Relaxed structures from a DFT study of Ni(EtCp) adsorbed on Ni/Si-terminated NiSi(111)

They can include metastable forms and reference structures, such as a clean host or a free molecule. Learned potentials proposed many of the starting structures, and made any amorphous part.

A slab (C7H9Ni43Si48), relaxed in rev-vdW-DF2 with the first 51 atoms held:
107
Lattice="12.2077 0 0 -3.6401 9.4845 0 0 0 25" pbc="T T F"
Si 10.925 0.632 6
Si 5.643 3.794 6
Si 0.36 6.955 6
Ni 10.224 2.833 6.214
Ni 4.942 5.995 6.214
Ni -0.341 9.156 6.214
Si 5.426 0.475 6.349
Si 0.144 3.637 6.349
Si 7.069 6.798 6.349
Si 1.746 1.488 6.425
Si 8.671 4.65 6.425
Si 3.389 7.811 6.425
Ni 3.874 2.291 6.56
Ni -1.409 5.453 6.56
Ni 5.516 8.614 6.56
Si 8.455 1.331 6.774
Si 3.172 4.492 6.774
Si -2.11 7.654 6.774
Ni 6.365 2.25 7.511
Ni 1.083 5.412 7.511
Ni 8.008 8.573 7.511
Ni -0.119 1.743 7.78
Ni 6.806 4.905 7.78
Ni 1.523 8.066 7.78
Si 9.998 2.662 8.517
Si 4.716 5.824 8.517
Si -0.567 8.985 8.517
Ni 2.372 1.702 8.731
Ni 9.297 4.863 8.731
Ni 4.015 8.025 8.731
Si 6.102 0.357 8.942
Si 4.499 2.505 8.866
Si 0.82 3.518 8.942
Si -0.783 5.667 8.866
Si 7.745 6.68 8.942
Si 6.142 8.828 8.866
Ni 8.229 1.16 9.077
Ni 2.947 4.321 9.077
Ni -2.336 7.483 9.077
Si 0.603 0.2 9.291
Si 7.528 3.361 9.291
Si 2.246 6.522 9.291
Ni 10.721 1.119 10.028
Ni 5.438 4.28 10.028
Ni 0.156 7.441 10.028
Ni 4.236 0.612 10.296
Ni -1.046 3.773 10.296
Ni 5.879 6.934 10.296
Si 2.147 1.531 11.033
Si 9.072 4.692 11.033
Si 3.789 7.854 11.033
Ni 6.726 0.56 11.215
Ni 1.449 3.704 11.22
Ni 8.354 6.886 11.282
Si 8.86 1.33 11.414
Si 3.582 4.501 11.416
Si -1.712 7.667 11.414
Si 5.168 2.364 11.503
Si -0.086 5.524 11.46
Si 6.817 8.689 11.518
Ni 0.384 0.004 11.562
Ni 7.306 3.169 11.579
Ni 2.032 6.329 11.574
Si -0.329 2.224 11.785
Si 6.594 5.379 11.792
Si 1.338 8.554 11.793
Ni 9.755 3.126 12.531
Ni 4.478 6.302 12.537
Ni -0.806 9.465 12.567
Ni -1.984 5.734 12.777
Ni 3.278 2.631 12.871
Ni 4.929 8.939 12.886
Si 6.536 0.299 13.621
Si 1.245 3.481 13.619
Ni 5.709 2.542 13.733
Ni 0.427 5.706 13.706
Si 8.247 6.595 13.73
Ni 7.399 8.86 13.757
Si 0.947 0.277 13.862
Si 7.85 3.214 13.949
Si 2.563 6.379 13.946
Si 9.477 1.259 14.034
Ni -0.56 1.951 13.981
Si 4.213 4.427 14.049
Ni 6.436 5.038 13.995
Si -1.071 7.519 13.995
Ni 1.127 8.199 13.984
Si -1.129 4.131 14.243
Si 5.829 7.224 14.205
Si 4.191 0.918 14.267
Ni -2.891 7.992 15.306
H 2.202 1.765 16.353
H -0.315 1.497 16.657
H 8.038 5.935 16.852
H -1.466 6.156 16.923
C 8.607 6.856 16.95
C -2.182 6.973 16.985
C 8.059 8.176 17.057
C -1.86 8.37 17.118
H 7 8.425 17.06
H -0.854 8.782 17.16
C -3.078 9.116 17.196
C 1.704 1.905 17.327
C 0.406 1.107 17.403
H 1.504 2.98 17.442
H 2.414 1.606 18.113
H -0.074 1.267 18.386

A slab (C7H9Ni43Si48), relaxed in rev-vdW-DF2 with the first 51 atoms held:
107
Lattice="12.2077 0 0 -3.6401 9.4845 0 0 0 25" pbc="T T F"
Si 10.925 0.632 6
Si 5.643 3.794 6
Si 0.36 6.955 6
Ni 10.224 2.833 6.214
Ni 4.942 5.995 6.214
Ni -0.341 9.156 6.214
Si 5.426 0.475 6.349
Si 0.144 3.637 6.349
Si 7.069 6.798 6.349
Si 1.746 1.488 6.425
Si 8.671 4.65 6.425
Si 3.389 7.811 6.425
Ni 3.874 2.291 6.56
Ni -1.409 5.453 6.56
Ni 5.516 8.614 6.56
Si 8.455 1.331 6.774
Si 3.172 4.492 6.774
Si -2.11 7.654 6.774
Ni 6.365 2.25 7.511
Ni 1.083 5.412 7.511
Ni 8.008 8.573 7.511
Ni -0.119 1.743 7.78
Ni 6.806 4.905 7.78
Ni 1.523 8.066 7.78
Si 9.998 2.662 8.517
Si 4.716 5.824 8.517
Si -0.567 8.985 8.517
Ni 2.372 1.702 8.731
Ni 9.297 4.863 8.731
Ni 4.015 8.025 8.731
Si 6.102 0.357 8.942
Si 4.499 2.505 8.866
Si 0.82 3.518 8.942
Si -0.783 5.667 8.866
Si 7.745 6.68 8.942
Si 6.142 8.828 8.866
Ni 8.229 1.16 9.077
Ni 2.947 4.321 9.077
Ni -2.336 7.483 9.077
Si 0.603 0.2 9.291
Si 7.528 3.361 9.291
Si 2.246 6.522 9.291
Ni 10.721 1.119 10.028
Ni 5.438 4.28 10.028
Ni 0.156 7.441 10.028
Ni 4.236 0.612 10.296
Ni -1.046 3.773 10.296
Ni 5.879 6.934 10.296
Si 2.147 1.531 11.033
Si 9.072 4.692 11.033
Si 3.789 7.854 11.033
Ni 6.73 0.56 11.216
Ni 8.368 6.886 11.207
Ni 1.429 3.72 11.26
Si 8.866 1.368 11.428
Si 3.575 4.492 11.414
Si -0.106 5.543 11.427
Si -1.708 7.699 11.4
Si 5.179 2.362 11.5
Si 6.814 8.696 11.489
Ni 0.373 0.011 11.551
Ni 7.312 3.173 11.597
Ni 2.034 6.331 11.568
Si -0.349 2.226 11.799
Si 6.613 5.384 11.786
Si 1.323 8.556 11.787
Ni 4.51 6.29 12.516
Ni 9.721 3.17 12.622
Ni -0.843 9.43 12.659
Ni -1.947 5.845 12.774
Ni 4.929 8.913 12.842
Ni 3.291 2.602 12.86
Si 6.556 0.29 13.606
Ni 0.487 5.642 13.629
Si 8.206 6.678 13.585
Ni 5.708 2.519 13.742
Si 1.25 3.388 13.655
Ni 7.357 8.862 13.734
Si 0.881 0.183 13.87
Si 2.615 6.34 13.912
Si 9.453 1.209 14.033
Ni -0.573 1.913 13.989
Si 4.235 4.404 14.023
Ni 6.43 5.036 13.983
Ni 1.178 8.155 13.964
Si 7.834 3.141 14.074
Si -1.007 7.429 14.222
Si 4.214 0.879 14.268
Si -1.088 4.146 14.253
Si 5.821 7.229 14.252
Ni 9.067 4.92 14.764
C -1.609 7.275 16.162
C 9.305 6.525 16.253
H 8.339 7.028 16.271
H 1.194 7.377 16.324
H -1.653 8.316 16.518
H 1.807 4.949 16.778
C 9.568 5.251 16.791
C -0.617 6.391 16.851
C -1.217 5.193 17.131
H 8.814 4.59 17.226
C 0.772 6.819 17.186
H -0.735 4.328 17.587
C 1.72 5.693 17.585
H 2.726 6.086 17.79
H 0.712 7.573 17.995
H 1.372 5.173 18.49

A slab (C7H9Ni43Si48), relaxed in rev-vdW-DF2 with the first 51 atoms held:
107
Lattice="12.2077 0 0 -3.6401 9.4845 0 0 0 25" pbc="T T F"
Si 10.925 0.632 6
Si 5.643 3.794 6
Si 0.36 6.955 6
Ni 10.224 2.833 6.214
Ni 4.942 5.995 6.214
Ni -0.341 9.156 6.214
Si 5.426 0.475 6.349
Si 0.144 3.637 6.349
Si 7.069 6.798 6.349
Si 1.746 1.488 6.425
Si 8.671 4.65 6.425
Si 3.389 7.811 6.425
Ni 3.874 2.291 6.56
Ni -1.409 5.453 6.56
Ni 5.516 8.614 6.56
Si 8.455 1.331 6.774
Si 3.172 4.492 6.774
Si -2.11 7.654 6.774
Ni 6.365 2.25 7.511
Ni 1.083 5.412 7.511
Ni 8.008 8.573 7.511
Ni -0.119 1.743 7.78
Ni 6.806 4.905 7.78
Ni 1.523 8.066 7.78
Si 9.998 2.662 8.517
Si 4.716 5.824 8.517
Si -0.567 8.985 8.517
Ni 2.372 1.702 8.731
Ni 9.297 4.863 8.731
Ni 4.015 8.025 8.731
Si 6.102 0.357 8.942
Si 4.499 2.505 8.866
Si 0.82 3.518 8.942
Si -0.783 5.667 8.866
Si 7.745 6.68 8.942
Si 6.142 8.828 8.866
Ni 8.229 1.16 9.077
Ni 2.947 4.321 9.077
Ni -2.336 7.483 9.077
Si 0.603 0.2 9.291
Si 7.528 3.361 9.291
Si 2.246 6.522 9.291
Ni 10.721 1.119 10.028
Ni 5.438 4.28 10.028
Ni 0.156 7.441 10.028
Ni 4.236 0.612 10.296
Ni -1.046 3.773 10.296
Ni 5.879 6.934 10.296
Si 2.147 1.531 11.033
Si 9.072 4.692 11.033
Si 3.789 7.854 11.033
Ni 1.442 3.722 11.218
Ni 8.373 6.865 11.221
Ni 6.712 0.562 11.283
Si 8.854 1.339 11.418
Si 3.579 4.49 11.415
Si -1.702 7.662 11.413
Si 5.177 2.367 11.514
Si -0.113 5.53 11.492
Si 6.839 8.686 11.46
Ni 0.388 0.005 11.574
Ni 7.312 3.164 11.568
Ni 2.025 6.329 11.579
Si -0.304 2.229 11.789
Si 6.598 5.386 11.787
Si 1.312 8.538 11.79
Ni 4.478 6.286 12.529
Ni -0.805 9.461 12.532
Ni 9.752 3.137 12.57
Ni 4.943 8.892 12.782
Ni 3.294 2.611 12.883
Ni -2.001 5.795 12.863
Si 1.268 3.443 13.627
Si 8.175 6.636 13.625
Si 6.604 0.261 13.725
Ni 0.44 5.699 13.722
Ni 7.355 8.861 13.706
Ni 5.759 2.526 13.753
Si 0.922 0.05 13.944
Si 7.872 3.417 13.884
Si 2.58 6.374 13.946
Si 9.493 1.187 14.011
Ni -0.517 1.87 13.982
Si 4.204 4.417 14.035
Ni 6.376 5.1 13.983
Si -1.066 7.585 14.049
Ni 1.156 8.189 13.992
Si 4.187 0.889 14.195
Si -1.07 4.078 14.206
Si 5.803 7.282 14.246
Ni 7.665 1.638 15.323
H 9.259 4.749 16.428
H 10.603 2.596 16.808
H 3.11 8.811 16.761
C 7.13 0.335 16.906
H 9.355 0.045 16.992
C 8.499 0.717 17.018
C 6.342 1.527 17.01
H 5.257 1.579 16.951
C 8.564 2.146 17.227
C 7.222 2.629 17.211
H 6.918 3.67 17.295
C 9.64 4.443 17.417
C 9.81 2.928 17.503
H -1.607 4.952 17.577
H 8.932 4.814 18.173
H 10.169 2.651 18.511

A slab (C7H9Ni43Si48), relaxed in rev-vdW-DF2 with the first 51 atoms held:
107
Lattice="12.2077 0 0 -3.6401 9.4845 0 0 0 25" pbc="T T F"
Si 10.925 0.632 6
Si 5.643 3.794 6
Si 0.36 6.955 6
Ni 10.224 2.833 6.214
Ni 4.942 5.995 6.214
Ni -0.341 9.156 6.214
Si 5.426 0.475 6.349
Si 0.144 3.637 6.349
Si 7.069 6.798 6.349
Si 1.746 1.488 6.425
Si 8.671 4.65 6.425
Si 3.389 7.811 6.425
Ni 3.874 2.291 6.56
Ni -1.409 5.453 6.56
Ni 5.516 8.614 6.56
Si 8.455 1.331 6.774
Si 3.172 4.492 6.774
Si -2.11 7.654 6.774
Ni 6.365 2.25 7.511
Ni 1.083 5.412 7.511
Ni 8.008 8.573 7.511
Ni -0.119 1.743 7.78
Ni 6.806 4.905 7.78
Ni 1.523 8.066 7.78
Si 9.998 2.662 8.517
Si 4.716 5.824 8.517
Si -0.567 8.985 8.517
Ni 2.372 1.702 8.731
Ni 9.297 4.863 8.731
Ni 4.015 8.025 8.731
Si 6.102 0.357 8.942
Si 4.499 2.505 8.866
Si 0.82 3.518 8.942
Si -0.783 5.667 8.866
Si 7.745 6.68 8.942
Si 6.142 8.828 8.866
Ni 8.229 1.16 9.077
Ni 2.947 4.321 9.077
Ni -2.336 7.483 9.077
Si 0.603 0.2 9.291
Si 7.528 3.361 9.291
Si 2.246 6.522 9.291
Ni 10.721 1.119 10.028
Ni 5.438 4.28 10.028
Ni 0.156 7.441 10.028
Ni 4.236 0.612 10.296
Ni -1.046 3.773 10.296
Ni 5.879 6.934 10.296
Si 2.147 1.531 11.033
Si 9.072 4.692 11.033
Si 3.789 7.854 11.033
Ni 6.721 0.558 11.22
Ni 8.366 6.878 11.235
Ni 1.43 3.726 11.255
Si 8.852 1.339 11.405
Si 3.577 4.501 11.416
Si -1.697 7.679 11.408
Si 5.178 2.365 11.505
Si -0.106 5.547 11.463
Si 6.816 8.689 11.456
Ni 7.319 3.168 11.59
Ni 2.022 6.334 11.594
Ni -3.244 9.48 11.563
Si -0.318 2.218 11.79
Si 6.587 5.388 11.791
Si 1.33 8.557 11.797
Ni -0.783 9.473 12.549
Ni 9.722 3.118 12.583
Ni 4.473 6.299 12.551
Ni -1.994 5.785 12.81
Ni 3.297 2.609 12.868
Ni 4.928 8.905 12.857
Si 6.573 0.317 13.628
Si 8.188 6.538 13.627
Ni 5.755 2.543 13.747
Si 1.27 3.439 13.665
Ni 0.432 5.68 13.724
Ni 7.426 8.792 13.664
Si 0.966 0.038 13.944
Si 9.599 1.093 13.909
Ni -0.47 1.851 13.991
Si 7.849 3.417 13.969
Si 4.18 4.404 14.042
Ni 6.348 5.075 13.991
Si 2.57 6.373 13.96
Si -1.053 7.563 14.011
Ni 1.153 8.191 13.987
Si -1.102 4.102 14.151
Si 5.841 7.256 14.249
Si 4.221 0.913 14.263
Ni 9.613 2.83 15.39
H 4.041 9.246 16.319
H 6.556 9.208 16.77
H 8.258 4.802 16.906
C 8.873 3.912 17.016
H 7.35 2.265 17.073
C 8.395 2.565 17.112
C 10.3 3.87 17.084
H -1.239 4.728 17.083
C 10.691 2.494 17.231
C 9.517 1.684 17.268
H -0.494 2.129 17.3
C 4.462 9.053 17.32
H 4.517 7.963 17.448
C 9.485 0.198 17.472
H 3.753 9.445 18.064
H 6.241 9.469 18.481

A slab (C7H9Ni43Si48), relaxed in rev-vdW-DF2 with the first 51 atoms held:
107
Lattice="12.2077 0 0 -3.6401 9.4845 0 0 0 25" pbc="T T F"
Si 10.925 0.632 6
Si 5.643 3.794 6
Si 0.36 6.955 6
Ni 10.224 2.833 6.214
Ni 4.942 5.995 6.214
Ni -0.341 9.156 6.214
Si 5.426 0.475 6.349
Si 0.144 3.637 6.349
Si 7.069 6.798 6.349
Si 1.746 1.488 6.425
Si 8.671 4.65 6.425
Si 3.389 7.811 6.425
Ni 3.874 2.291 6.56
Ni -1.409 5.453 6.56
Ni 5.516 8.614 6.56
Si 8.455 1.331 6.774
Si 3.172 4.492 6.774
Si -2.11 7.654 6.774
Ni 6.365 2.25 7.511
Ni 1.083 5.412 7.511
Ni 8.008 8.573 7.511
Ni -0.119 1.743 7.78
Ni 6.806 4.905 7.78
Ni 1.523 8.066 7.78
Si 9.998 2.662 8.517
Si 4.716 5.824 8.517
Si -0.567 8.985 8.517
Ni 2.372 1.702 8.731
Ni 9.297 4.863 8.731
Ni 4.015 8.025 8.731
Si 6.102 0.357 8.942
Si 4.499 2.505 8.866
Si 0.82 3.518 8.942
Si -0.783 5.667 8.866
Si 7.745 6.68 8.942
Si 6.142 8.828 8.866
Ni 8.229 1.16 9.077
Ni 2.947 4.321 9.077
Ni -2.336 7.483 9.077
Si 0.603 0.2 9.291
Si 7.528 3.361 9.291
Si 2.246 6.522 9.291
Ni 10.721 1.119 10.028
Ni 5.438 4.28 10.028
Ni 0.156 7.441 10.028
Ni 4.236 0.612 10.296
Ni -1.046 3.773 10.296
Ni 5.879 6.934 10.296
Si 2.147 1.531 11.033
Si 9.072 4.692 11.033
Si 3.789 7.854 11.033
Ni 1.442 3.722 11.217
Ni 8.373 6.866 11.22
Ni 6.712 0.562 11.283
Si 8.854 1.34 11.417
Si 3.579 4.49 11.415
Si -1.702 7.662 11.413
Si 5.177 2.367 11.515
Si -0.113 5.529 11.494
Si 6.838 8.686 11.46
Ni 0.388 0.006 11.574
Ni 7.312 3.164 11.568
Ni 2.025 6.33 11.579
Si -0.304 2.23 11.789
Si 6.598 5.386 11.787
Si 1.311 8.538 11.79
Ni 4.478 6.287 12.53
Ni -0.806 9.461 12.532
Ni 9.752 3.138 12.571
Ni 4.943 8.893 12.782
Ni 3.292 2.612 12.883
Ni -2.001 5.795 12.863
Si 1.266 3.447 13.625
Si 8.175 6.637 13.623
Si 6.603 0.261 13.725
Ni 0.437 5.7 13.724
Ni 7.355 8.862 13.706
Ni 5.758 2.526 13.754
Si 0.922 0.05 13.945
Si 7.871 3.416 13.884
Si 2.578 6.375 13.947
Si 9.495 1.189 14.007
Ni -0.515 1.87 13.981
Si 4.202 4.417 14.035
Ni 6.376 5.1 13.982
Si -1.067 7.585 14.049
Ni 1.155 8.19 13.992
Si 4.186 0.89 14.195
Si -1.073 4.078 14.215
Si 5.804 7.283 14.246
Ni 7.668 1.635 15.322
H 9.047 4.853 16.361
H 10.53 2.819 16.838
H 3.329 8.736 16.76
C 7.257 0.291 16.906
H 9.5 0.203 16.992
C 8.586 0.795 17.016
H 5.281 1.36 16.951
C 6.366 1.406 17.012
C 8.524 2.223 17.227
C 7.144 2.584 17.212
H 6.748 3.593 17.296
C 9.417 4.604 17.37
C 9.697 3.109 17.505
H -1.877 5.188 17.545
H 8.658 4.941 18.093
H 10.052 2.889 18.53
